Relaxed structures from a DFT study of S at the coincidence interface of Cu(111) with Si-terminated 3C-SiC(111)

They can include metastable forms and reference structures, such as a clean host or a free molecule. Learned potentials proposed many of the starting structures, and made any amorphous part.

A slab (C36Cu91SSi36, net moment 6.5 μB), relaxed in r2SCAN with the first 31 atoms held:
164
Lattice="8.8487 2.1895 0 -6.3205 6.5684 0 0 0 35.41" pbc="T T F"
Si -2.102 2.193 14.074
Si 0.854 2.906 14.081
Si 3.801 3.646 14.077
Si -4.214 4.379 14.081
Si -1.255 5.105 14.096
Si 1.691 5.828 14.074
Si -6.311 6.565 14.053
Si -3.354 7.295 14.074
Si -0.404 8.031 14.081
C 4.23 1.941 14.643
C 2.111 4.127 14.643
C 5.064 4.869 14.643
C 1.278 1.195 14.693
C 7.186 2.686 14.693
C -0.829 3.401 14.708
C -2.944 5.589 14.708
C 0.008 6.327 14.708
C 2.941 7.057 14.693
Cu -1.25 2.238 16.516
Cu -0.014 4.308 16.505
Cu -2.566 4.429 16.505
Cu -3.741 6.535 16.516
Cu 1.226 6.544 16.516
Cu -6.311 6.565 16.517
Cu -1.185 6.579 16.505
Cu 1.317 2.078 16.568
Cu 3.895 2.175 16.596
Cu 6.401 2.278 16.568
Cu 2.481 4.3 16.596
Cu 5.029 4.463 16.596
Cu 3.686 6.581 16.568
Si -2.099 2.188 6.504
Si 0.851 2.918 6.504
Si 3.801 3.646 6.502
Si -4.202 4.375 6.505
Si -1.255 5.105 6.5
Si 1.694 5.833 6.504
Si -6.311 6.565 6.501
Si -3.36 7.295 6.504
Si -0.414 8.023 6.504
C 1.274 1.213 7.108
C 4.223 1.943 7.117
C 7.172 2.672 7.109
C -0.834 3.403 7.113
C 2.116 4.132 7.117
C 5.065 4.862 7.117
C -2.939 5.592 7.113
C 0.009 6.321 7.113
C 2.959 7.051 7.108
Si 1.274 1.213 9.018
Si 4.224 1.942 9.024
Si 7.172 2.673 9.018
Si -0.835 3.403 9.022
Si 2.116 4.131 9.023
Si 5.065 4.863 9.024
Si -2.939 5.592 9.022
Si 0.009 6.32 9.023
Si 2.959 7.051 9.018
C -0.412 1.699 9.636
C 2.537 2.427 9.642
C 5.489 3.159 9.643
C -2.519 3.891 9.646
C 0.429 4.618 9.646
C 3.379 5.35 9.642
C -4.626 6.079 9.636
C -1.675 6.807 9.647
C 1.274 7.538 9.636
Si -0.412 1.7 11.538
Si 2.538 2.427 11.546
Si 5.488 3.161 11.547
Si 3.378 5.348 11.546
Si -4.625 6.078 11.538
Si 1.272 7.538 11.538
Si -2.521 3.892 11.552
Si 0.429 4.616 11.552
Si -1.673 6.808 11.552
C -2.092 2.188 12.164
C 0.85 2.909 12.166
C 3.801 3.646 12.157
C -4.209 4.38 12.166
C -1.255 5.105 12.182
C 1.69 5.839 12.164
C -6.311 6.565 12.154
C -3.363 7.289 12.163
C -0.405 8.026 12.166
Cu -0.007 1.45 18.613
Cu 2.556 1.457 18.619
Cu 5.099 1.454 18.611
Cu -1.276 3.649 18.585
Cu 1.257 3.616 18.614
Cu 3.805 3.643 18.628
Cu 6.32 3.659 18.621
Cu 0.02 5.813 18.586
Cu 2.533 5.818 18.621
Cu -5.042 5.852 18.611
Cu -2.504 5.854 18.591
Cu 5.052 5.863 18.613
Cu 1.289 8.01 18.612
Cu 1.271 0.723 20.679
Cu -2.522 2.916 20.674
Cu -0.004 2.907 20.674
Cu 2.535 2.909 20.685
Cu 5.071 2.907 20.69
Cu 7.593 2.907 20.679
Cu -3.783 5.11 20.674
Cu -1.255 5.1 20.661
Cu 1.269 5.093 20.672
Cu 3.802 5.103 20.686
Cu -2.511 7.292 20.675
Cu 0.017 7.282 20.671
Cu 2.54 7.289 20.683
Cu -1.263 2.174 22.741
Cu 1.265 2.176 22.738
Cu 3.799 2.179 22.742
Cu 6.332 2.173 22.744
Cu -2.522 4.37 22.733
Cu 0.004 4.362 22.737
Cu 2.532 4.367 22.738
Cu 5.063 4.368 22.736
Cu -3.783 6.559 22.737
Cu -1.255 6.554 22.734
Cu 1.27 6.551 22.737
Cu 3.798 6.558 22.743
Cu 2.533 8.747 22.747
Cu 0.005 1.448 24.808
Cu 2.533 1.446 24.801
Cu 5.059 1.442 24.8
Cu -1.266 3.636 24.799
Cu 1.267 3.633 24.805
Cu 3.796 3.638 24.806
Cu 6.317 3.638 24.808
Cu -5.05 5.828 24.8
Cu -2.524 5.825 24.802
Cu 0.002 5.822 24.801
Cu 2.528 5.824 24.806
Cu 5.058 5.827 24.8
Cu 1.265 8.006 24.809
Cu 7.582 2.897 26.836
Cu 1.276 0.707 26.874
Cu -2.533 2.914 26.875
Cu -0.014 2.908 26.853
Cu 2.528 2.893 26.859
Cu 5.051 2.883 26.853
Cu -3.784 5.094 26.871
Cu -1.273 5.093 26.872
Cu 1.259 5.089 26.859
Cu 3.796 5.092 26.859
Cu -2.53 7.267 26.872
Cu -0.013 7.264 26.877
Cu 2.543 7.283 26.854
Cu -1.262 2.144 28.885
Cu 1.241 2.192 28.888
Cu 3.783 2.184 28.898
Cu 6.333 2.179 28.885
Cu 5.044 4.325 28.888
Cu 0.018 4.353 28.896
Cu 2.527 4.356 28.902
Cu 3.778 6.531 28.895
Cu 1.292 6.551 28.887
Cu 2.503 8.741 28.884
Cu -2.532 4.271 28.969
Cu -3.87 6.59 28.966
Cu -1.195 6.584 28.973
S -2.542 5.814 30.546

A slab (C36Cu90SSi36, net moment 4 μB), relaxed in r2SCAN with the first 31 atoms held:
163
Lattice="8.8487 2.1895 0 -6.3205 6.5684 0 0 0 35.41" pbc="T T F"
Si -2.102 2.193 14.074
Si 0.854 2.906 14.081
Si 3.801 3.646 14.077
Si -4.214 4.379 14.081
Si -1.255 5.105 14.096
Si 1.691 5.828 14.074
Si -6.311 6.565 14.053
Si -3.354 7.295 14.074
Si -0.404 8.031 14.081
C 4.23 1.941 14.643
C 2.111 4.127 14.643
C 5.064 4.869 14.643
C 1.278 1.195 14.693
C 7.186 2.686 14.693
C -0.829 3.401 14.708
C -2.944 5.589 14.708
C 0.008 6.327 14.708
C 2.941 7.057 14.693
Cu -1.25 2.238 16.516
Cu -0.014 4.308 16.505
Cu -2.566 4.429 16.505
Cu -3.741 6.535 16.516
Cu 1.226 6.544 16.516
Cu -6.311 6.565 16.517
Cu -1.185 6.579 16.505
Cu 1.317 2.078 16.568
Cu 3.895 2.175 16.596
Cu 6.401 2.278 16.568
Cu 2.481 4.3 16.596
Cu 5.029 4.463 16.596
Cu 3.686 6.581 16.568
S 7.166 2.672 4.786
Si 0.863 2.929 6.425
Si 3.784 3.65 6.428
Si -4.192 4.388 6.423
Si -1.272 5.11 6.423
Si 1.697 5.816 6.427
Si -3.358 7.277 6.424
Si 6.002 1.548 6.598
Si 8.728 2.223 6.596
Si 6.78 4.247 6.598
C 1.246 1.205 7.019
C 4.248 1.947 7.025
C -0.844 3.376 7.022
C 5.083 4.844 7.025
C 0.014 6.347 7.022
C 2.94 7.071 7.018
C 2.114 4.131 7.083
C -2.941 5.592 7.082
C 7.172 2.672 7.442
Si 1.264 1.212 8.993
Si 4.233 1.946 8.999
Si -0.837 3.393 8.997
Si 2.115 4.131 8.985
Si 5.071 4.855 8.998
Si -2.94 5.592 8.992
Si 0.012 6.33 8.997
Si 2.951 7.057 8.993
Si 7.172 2.672 9.222
C 2.537 2.425 9.588
C -2.519 3.888 9.609
C 0.426 4.619 9.592
C 3.38 5.352 9.588
C -4.629 6.079 9.599
C -1.674 6.809 9.609
C -0.39 1.721 9.675
C 5.458 3.168 9.681
C 1.281 7.508 9.676
Si 2.538 2.427 11.532
Si -2.52 3.89 11.54
Si 0.428 4.616 11.537
Si 3.379 5.349 11.532
Si -4.627 6.078 11.527
Si -1.673 6.809 11.54
Si -0.398 1.714 11.566
Si 5.468 3.166 11.574
Si 1.276 7.519 11.566
C 3.788 3.65 12.148
C -4.209 4.38 12.142
C -6.31 6.564 12.146
C -3.363 7.289 12.139
C -2.093 2.19 12.155
C 0.859 2.919 12.157
C -1.255 5.105 12.156
C 1.693 5.825 12.155
C -0.408 8.025 12.157
Cu -0.009 1.45 18.612
Cu 2.556 1.457 18.619
Cu 5.1 1.453 18.612
Cu -1.279 3.649 18.586
Cu 1.255 3.616 18.611
Cu 3.802 3.644 18.627
Cu 6.319 3.66 18.621
Cu 0.02 5.811 18.585
Cu 2.531 5.816 18.62
Cu -5.042 5.853 18.611
Cu -2.503 5.854 18.586
Cu 5.051 5.864 18.613
Cu 1.288 8.01 18.612
Cu 1.269 0.723 20.681
Cu -2.525 2.915 20.675
Cu -0.004 2.906 20.672
Cu 2.532 2.909 20.686
Cu 5.067 2.906 20.689
Cu 7.591 2.905 20.681
Cu -3.782 5.111 20.673
Cu -1.257 5.1 20.66
Cu 1.27 5.093 20.674
Cu 3.802 5.102 20.689
Cu -2.515 7.291 20.674
Cu 0.017 7.28 20.672
Cu 2.541 7.288 20.681
Cu -1.263 2.174 22.739
Cu 1.261 2.177 22.742
Cu 3.795 2.176 22.741
Cu 6.329 2.171 22.742
Cu -2.523 4.368 22.733
Cu 0.001 4.367 22.731
Cu 2.531 4.368 22.741
Cu 5.063 4.365 22.741
Cu -3.789 6.559 22.74
Cu -1.258 6.555 22.732
Cu 1.271 6.555 22.738
Cu 3.8 6.56 22.742
Cu 2.533 8.744 22.752
Cu -0.001 1.444 24.814
Cu 2.521 1.444 24.801
Cu 5.055 1.443 24.802
Cu -1.262 3.634 24.796
Cu 1.263 3.638 24.801
Cu 3.793 3.635 24.801
Cu 6.327 3.629 24.802
Cu -5.056 5.827 24.815
Cu -2.529 5.824 24.796
Cu 0.001 5.827 24.798
Cu 2.531 5.833 24.804
Cu 5.06 5.824 24.801
Cu 1.268 8.014 24.816
Cu -2.53 2.894 26.847
Cu -1.266 5.087 26.846
Cu 1.265 5.091 26.848
Cu -2.535 7.278 26.846
Cu 1.24 0.699 26.895
Cu -0.002 2.892 26.858
Cu 2.527 2.895 26.851
Cu 5.056 2.902 26.852
Cu 7.601 2.886 26.896
Cu -3.801 5.091 26.858
Cu 3.787 5.089 26.852
Cu 0.003 7.282 26.86
Cu 2.528 7.301 26.898
Cu -1.278 2.191 28.869
Cu 1.273 2.191 28.87
Cu 3.781 2.168 28.899
Cu 6.293 2.166 28.872
Cu 5.059 4.349 28.9
Cu -2.533 4.363 28.898
Cu -0.005 4.353 28.898
Cu 2.531 4.365 28.9
Cu -3.771 6.545 28.867
Cu -1.26 6.547 28.898
Cu 1.248 6.526 28.87
Cu 3.804 6.525 28.872

A slab (C36Cu90SSi36, net moment 6.5 μB), relaxed in r2SCAN with the first 31 atoms held:
163
Lattice="8.8487 2.1895 0 -6.3205 6.5684 0 0 0 35.41" pbc="T T F"
Si -2.102 2.193 14.074
Si 0.854 2.906 14.081
Si 3.801 3.646 14.077
Si -4.214 4.379 14.081
Si -1.255 5.105 14.096
Si 1.691 5.828 14.074
Si -6.311 6.565 14.053
Si -3.354 7.295 14.074
Si -0.404 8.031 14.081
C 4.23 1.941 14.643
C 2.111 4.127 14.643
C 5.064 4.869 14.643
C 1.278 1.195 14.693
C 7.186 2.686 14.693
C -0.829 3.401 14.708
C -2.944 5.589 14.708
C 0.008 6.327 14.708
C 2.941 7.057 14.693
Cu -1.25 2.238 16.516
Cu -0.014 4.308 16.505
Cu -2.566 4.429 16.505
Cu -3.741 6.535 16.516
Cu 1.226 6.544 16.516
Cu -6.311 6.565 16.517
Cu -1.185 6.579 16.505
Cu 1.317 2.078 16.568
Cu 3.895 2.175 16.596
Cu 6.401 2.278 16.568
Cu 2.481 4.3 16.596
Cu 5.029 4.463 16.596
Cu 3.686 6.581 16.568
Si -2.099 2.188 6.505
Si 0.851 2.918 6.506
Si 3.801 3.646 6.503
Si -4.202 4.375 6.506
Si -1.255 5.106 6.501
Si 1.694 5.834 6.505
Si -6.311 6.565 6.502
Si -3.36 7.295 6.505
Si -0.414 8.023 6.506
C 1.274 1.213 7.11
C 4.223 1.943 7.118
C 7.172 2.673 7.11
C -0.834 3.403 7.114
C 2.116 4.132 7.118
C 5.065 4.863 7.118
C -2.939 5.592 7.114
C 0.009 6.321 7.114
C 2.959 7.052 7.11
Si 1.274 1.214 9.018
Si 4.224 1.943 9.024
Si 7.172 2.673 9.018
Si -0.835 3.403 9.023
Si 2.116 4.132 9.024
Si 5.065 4.863 9.024
Si -2.939 5.593 9.023
Si 0.009 6.321 9.023
Si 2.959 7.051 9.018
C -0.412 1.699 9.637
C 2.536 2.428 9.643
C 5.489 3.16 9.643
C -2.519 3.891 9.647
C 0.429 4.618 9.647
C 3.379 5.351 9.643
C -4.626 6.079 9.636
C -1.675 6.808 9.647
C 1.274 7.539 9.637
Si -0.412 1.701 11.539
Si 2.538 2.428 11.547
Si 5.488 3.161 11.547
Si 3.378 5.349 11.547
Si -4.625 6.078 11.538
Si 1.272 7.538 11.539
Si -2.52 3.892 11.553
Si 0.429 4.616 11.553
Si -1.673 6.809 11.553
C -2.092 2.188 12.164
C 0.85 2.91 12.166
C 3.801 3.646 12.157
C -4.209 4.381 12.166
C -1.255 5.106 12.182
C 1.69 5.839 12.164
C -6.311 6.565 12.155
C -3.363 7.289 12.164
C -0.405 8.027 12.166
Cu -0.011 1.45 18.611
Cu 2.555 1.46 18.622
Cu 5.096 1.454 18.613
Cu -1.279 3.649 18.588
Cu 1.256 3.618 18.612
Cu 3.8 3.644 18.629
Cu 6.316 3.66 18.622
Cu 0.017 5.812 18.588
Cu 2.531 5.816 18.621
Cu -5.044 5.854 18.611
Cu -2.506 5.853 18.588
Cu 5.051 5.861 18.614
Cu 1.286 8.011 18.611
Cu 1.268 0.726 20.678
Cu -2.527 2.916 20.678
Cu -0.004 2.907 20.67
Cu 2.53 2.913 20.691
Cu 5.064 2.907 20.69
Cu 7.588 2.907 20.679
Cu -3.786 5.113 20.67
Cu -1.259 5.101 20.663
Cu 1.267 5.093 20.676
Cu 3.8 5.103 20.69
Cu -2.516 7.292 20.676
Cu 0.015 7.283 20.67
Cu 2.537 7.288 20.678
Cu -1.266 2.177 22.736
Cu 1.263 2.179 22.742
Cu 3.792 2.179 22.744
Cu 6.324 2.174 22.742
Cu -2.531 4.371 22.733
Cu -0.001 4.364 22.732
Cu 2.531 4.374 22.749
Cu 5.059 4.366 22.744
Cu -3.791 6.559 22.738
Cu -1.257 6.557 22.734
Cu 1.268 6.556 22.738
Cu 3.796 6.559 22.742
Cu 2.529 8.745 22.739
Cu -0.003 1.446 24.796
Cu 2.525 1.445 24.799
Cu 5.049 1.442 24.808
Cu -1.269 3.636 24.796
Cu 1.262 3.642 24.806
Cu 3.791 3.635 24.82
Cu 6.318 3.632 24.802
Cu -5.056 5.822 24.805
Cu -2.528 5.826 24.797
Cu 0 5.82 24.8
Cu 2.528 5.835 24.82
Cu 5.056 5.82 24.808
Cu 1.261 8.01 24.806
Cu 1.252 0.719 26.84
Cu 7.583 2.902 26.842
Cu -1.267 5.088 26.843
Cu -2.524 2.886 26.863
Cu -0.004 2.906 26.851
Cu 2.522 2.89 26.861
Cu 5.064 2.891 26.868
Cu -3.788 5.08 26.856
Cu 1.269 5.107 26.867
Cu 3.784 5.098 26.873
Cu -2.557 7.27 26.865
Cu -0.017 7.27 26.856
Cu 2.527 7.311 26.875
Cu -1.26 2.181 28.898
Cu 1.273 2.182 28.897
Cu 3.802 2.155 28.898
Cu 6.325 2.168 28.914
Cu -2.532 4.341 28.892
Cu 2.525 4.333 28.9
Cu -0.002 4.36 28.89
Cu 5.053 4.352 28.899
Cu -3.818 6.536 28.913
Cu -1.293 6.537 28.889
Cu 1.232 6.519 28.937
Cu 3.792 6.508 28.94
S 2.511 8.529 29.198

A slab (C36Cu91SSi36, net moment 6.5 μB), relaxed in r2SCAN with the first 31 atoms held:
164
Lattice="8.8487 2.1895 0 -6.3205 6.5684 0 0 0 35.41" pbc="T T F"
Si -2.102 2.193 14.074
Si 0.854 2.906 14.081
Si 3.801 3.646 14.077
Si -4.214 4.379 14.081
Si -1.255 5.105 14.096
Si 1.691 5.828 14.074
Si -6.311 6.565 14.053
Si -3.354 7.295 14.074
Si -0.404 8.031 14.081
C 4.23 1.941 14.643
C 2.111 4.127 14.643
C 5.064 4.869 14.643
C 1.278 1.195 14.693
C 7.186 2.686 14.693
C -0.829 3.401 14.708
C -2.944 5.589 14.708
C 0.008 6.327 14.708
C 2.941 7.057 14.693
Cu -1.25 2.238 16.516
Cu -0.014 4.308 16.505
Cu -2.566 4.429 16.505
Cu -3.741 6.535 16.516
Cu 1.226 6.544 16.516
Cu -6.311 6.565 16.517
Cu -1.185 6.579 16.505
Cu 1.317 2.078 16.568
Cu 3.895 2.175 16.596
Cu 6.401 2.278 16.568
Cu 2.481 4.3 16.596
Cu 5.029 4.463 16.596
Cu 3.686 6.581 16.568
Si -2.099 2.188 6.504
Si 0.851 2.918 6.504
Si 3.801 3.646 6.502
Si -4.202 4.375 6.504
Si -1.255 5.106 6.5
Si 1.694 5.834 6.504
Si -6.311 6.565 6.501
Si -3.36 7.295 6.504
Si -0.414 8.023 6.504
C 1.273 1.214 7.108
C 4.223 1.943 7.117
C 7.172 2.673 7.108
C -0.834 3.403 7.113
C 2.116 4.132 7.117
C 5.065 4.863 7.117
C -2.939 5.593 7.113
C 0.009 6.321 7.113
C 2.959 7.051 7.108
Si 1.274 1.214 9.017
Si 4.224 1.943 9.023
Si 7.172 2.673 9.017
Si -0.835 3.403 9.022
Si 2.115 4.132 9.024
Si 5.065 4.863 9.024
Si -2.939 5.593 9.022
Si 0.009 6.321 9.022
Si 2.959 7.051 9.017
C -0.412 1.699 9.636
C 2.537 2.427 9.642
C 5.489 3.159 9.642
C -2.519 3.891 9.646
C 0.429 4.618 9.646
C 3.379 5.351 9.642
C -4.626 6.079 9.636
C -1.675 6.807 9.646
C 1.274 7.539 9.636
Si -0.412 1.7 11.538
Si 2.538 2.428 11.546
Si 5.488 3.161 11.546
Si 3.378 5.349 11.546
Si -4.625 6.078 11.538
Si 1.272 7.538 11.538
Si -2.521 3.892 11.552
Si 0.429 4.616 11.552
Si -1.673 6.808 11.552
C -2.092 2.188 12.163
C 0.85 2.909 12.166
C 3.801 3.646 12.157
C -4.209 4.381 12.166
C -1.255 5.105 12.182
C 1.69 5.839 12.163
C -6.311 6.565 12.154
C -3.363 7.289 12.163
C -0.406 8.026 12.166
Cu -0.007 1.45 18.612
Cu 2.555 1.457 18.62
Cu 5.098 1.455 18.613
Cu -1.279 3.65 18.587
Cu 1.257 3.617 18.614
Cu 3.803 3.644 18.627
Cu 6.32 3.66 18.62
Cu 0.019 5.812 18.587
Cu 2.531 5.817 18.621
Cu -5.044 5.852 18.612
Cu -2.503 5.854 18.587
Cu 5.05 5.863 18.614
Cu 1.287 8.012 18.612
Cu 1.271 0.722 20.679
Cu -2.525 2.917 20.677
Cu -0.004 2.907 20.672
Cu 2.533 2.909 20.685
Cu 5.068 2.908 20.686
Cu 7.592 2.91 20.679
Cu -3.783 5.112 20.673
Cu -1.257 5.101 20.66
Cu 1.268 5.093 20.676
Cu 3.8 5.103 20.686
Cu -2.513 7.291 20.676
Cu 0.017 7.282 20.672
Cu 2.537 7.289 20.679
Cu -1.263 2.177 22.744
Cu 1.263 2.175 22.736
Cu 3.796 2.178 22.738
Cu 6.328 2.175 22.735
Cu -2.523 4.372 22.737
Cu -0.002 4.365 22.737
Cu 2.531 4.366 22.738
Cu 5.06 4.368 22.737
Cu -3.787 6.558 22.744
Cu -1.257 6.554 22.737
Cu 1.268 6.554 22.745
Cu 3.796 6.56 22.736
Cu 2.532 8.745 22.742
Cu 0.003 1.448 24.806
Cu 2.529 1.448 24.803
Cu 5.058 1.445 24.795
Cu -1.267 3.637 24.811
Cu 1.261 3.636 24.794
Cu 3.791 3.636 24.802
Cu 6.318 3.637 24.803
Cu -5.058 5.821 24.807
Cu -2.525 5.827 24.811
Cu -0.001 5.822 24.811
Cu 2.528 5.824 24.803
Cu 5.056 5.827 24.794
Cu 1.259 8.018 24.807
Cu 2.522 2.901 26.847
Cu 5.051 2.898 26.846
Cu 3.791 5.091 26.846
Cu 1.268 0.702 26.853
Cu -2.534 2.911 26.872
Cu 0 2.914 26.869
Cu 7.582 2.913 26.854
Cu -3.786 5.079 26.868
Cu -1.268 5.089 26.888
Cu 1.251 5.083 26.873
Cu -2.523 7.274 26.873
Cu -0.019 7.275 26.87
Cu 2.511 7.276 26.854
Cu -1.264 2.147 28.902
Cu 1.28 2.149 28.882
Cu 3.789 2.186 28.887
Cu 6.32 2.195 28.883
Cu 2.539 4.348 28.885
Cu 5.035 4.348 28.886
Cu 3.76 6.538 28.881
Cu -3.819 6.552 28.9
Cu 1.274 6.563 28.9
Cu 2.522 8.737 28.893
Cu -2.596 4.326 28.977
Cu 0.055 4.321 28.979
Cu -1.267 6.612 28.979
S -1.271 5.08 30.575

A slab (C36Cu91SSi36, net moment 5.9 μB), relaxed in r2SCAN with the first 31 atoms held:
164
Lattice="8.8487 2.1895 0 -6.3205 6.5684 0 0 0 35.41" pbc="T T F"
Si -2.102 2.193 14.074
Si 0.854 2.906 14.081
Si 3.801 3.646 14.077
Si -4.214 4.379 14.081
Si -1.255 5.105 14.096
Si 1.691 5.828 14.074
Si -6.311 6.565 14.053
Si -3.354 7.295 14.074
Si -0.404 8.031 14.081
C 4.23 1.941 14.643
C 2.111 4.127 14.643
C 5.064 4.869 14.643
C 1.278 1.195 14.693
C 7.186 2.686 14.693
C -0.829 3.401 14.708
C -2.944 5.589 14.708
C 0.008 6.327 14.708
C 2.941 7.057 14.693
Cu -1.25 2.238 16.516
Cu -0.014 4.308 16.505
Cu -2.566 4.429 16.505
Cu -3.741 6.535 16.516
Cu 1.226 6.544 16.516
Cu -6.311 6.565 16.517
Cu -1.185 6.579 16.505
Cu 1.317 2.078 16.568
Cu 3.895 2.175 16.596
Cu 6.401 2.278 16.568
Cu 2.481 4.3 16.596
Cu 5.029 4.463 16.596
Cu 3.686 6.581 16.568
S -1.675 6.808 4.82
Si 0.874 2.938 6.398
Si 6.721 4.385 6.398
Si 2.545 8.724 6.394
Si 3.802 3.646 6.515
Si -4.203 4.375 6.512
Si 1.695 5.834 6.512
Si -1.283 5.219 6.557
Si -3.248 7.262 6.557
Si -0.497 7.942 6.558
C 1.318 1.2 6.957
C 7.14 2.64 6.957
C -0.845 3.447 6.96
C 2.112 4.128 7.108
C 5.071 4.861 7.108
C 2.958 7.056 7.102
C 4.218 1.965 7.207
C -2.957 5.576 7.206
C 0.032 6.314 7.206
Si 1.294 1.207 8.959
Si 7.157 2.658 8.959
Si -0.839 3.423 8.964
Si 2.113 4.129 9.02
Si 5.068 4.862 9.021
Si 2.958 7.054 9.014
Si 4.221 1.953 9.083
Si -2.947 5.585 9.081
Si 0.02 6.318 9.082
C -0.412 1.699 9.523
C 2.524 2.425 9.636
C 5.502 3.164 9.636
C -2.511 3.88 9.64
C 0.427 4.605 9.64
C 3.379 5.35 9.626
C -4.636 6.087 9.631
C 1.279 7.551 9.631
C -1.675 6.807 9.673
Si -0.412 1.701 11.507
Si 3.378 5.348 11.543
Si -4.63 6.083 11.542
Si 1.274 7.545 11.542
Si 2.531 2.425 11.55
Si 5.495 3.162 11.55
Si -2.515 3.886 11.555
Si 0.427 4.609 11.555
Si -1.673 6.809 11.575
C 0.007 0.005 12.139
C -2.084 2.186 12.147
C 0.844 2.904 12.149
C 3.802 3.644 12.14
C -4.208 4.381 12.15
C 1.689 5.84 12.148
C -1.254 5.102 12.177
C -3.366 7.29 12.159
C -0.404 8.028 12.162
Cu -0.008 1.45 18.612
Cu 2.556 1.457 18.619
Cu 5.1 1.453 18.612
Cu -1.279 3.649 18.586
Cu 1.256 3.616 18.612
Cu 3.802 3.644 18.626
Cu 6.32 3.66 18.62
Cu 0.019 5.811 18.586
Cu 2.53 5.816 18.619
Cu -5.043 5.852 18.612
Cu -2.503 5.854 18.586
Cu 5.051 5.864 18.613
Cu 1.288 8.01 18.612
Cu 1.271 0.724 20.68
Cu -2.525 2.917 20.676
Cu -0.003 2.907 20.672
Cu 2.533 2.909 20.686
Cu 5.068 2.908 20.687
Cu 7.592 2.908 20.68
Cu -3.782 5.112 20.673
Cu -1.257 5.101 20.66
Cu 1.269 5.093 20.674
Cu 3.802 5.103 20.687
Cu -2.513 7.291 20.674
Cu 0.018 7.282 20.673
Cu 2.54 7.288 20.68
Cu -1.263 2.177 22.739
Cu 1.264 2.177 22.741
Cu 3.797 2.177 22.74
Cu 6.328 2.173 22.741
Cu -2.523 4.369 22.735
Cu 0 4.365 22.735
Cu 2.531 4.367 22.74
Cu 5.062 4.367 22.74
Cu -3.785 6.559 22.739
Cu -1.257 6.554 22.735
Cu 1.27 6.552 22.739
Cu 3.799 6.559 22.741
Cu 2.533 8.744 22.743
Cu -0.001 1.448 24.804
Cu 2.529 1.449 24.803
Cu 5.058 1.447 24.804
Cu -1.264 3.637 24.803
Cu 1.264 3.638 24.803
Cu 3.793 3.637 24.803
Cu 6.321 3.636 24.804
Cu -5.053 5.828 24.804
Cu -2.526 5.828 24.803
Cu 0.002 5.826 24.804
Cu 2.53 5.827 24.805
Cu 5.058 5.827 24.803
Cu 1.266 8.014 24.806
Cu 1.26 0.713 26.86
Cu -2.531 2.9 26.861
Cu -0.003 2.901 26.86
Cu 2.526 2.9 26.861
Cu 5.053 2.9 26.861
Cu 7.581 2.899 26.86
Cu -3.793 5.09 26.86
Cu -1.266 5.089 26.861
Cu 1.263 5.09 26.862
Cu 3.791 5.09 26.861
Cu -2.531 7.279 26.86
Cu -0.003 7.278 26.861
Cu 2.528 7.28 26.861
Cu -1.266 2.169 28.902
Cu 1.262 2.17 28.901
Cu 3.79 2.169 28.903
Cu 6.317 2.168 28.903
Cu -2.53 4.358 28.903
Cu -0.001 4.359 28.903
Cu 2.527 4.359 28.903
Cu 5.055 4.358 28.904
Cu -3.795 6.548 28.901
Cu -1.266 6.548 28.903
Cu 1.263 6.548 28.903
Cu 3.791 6.548 28.903
Cu 2.525 8.738 28.902
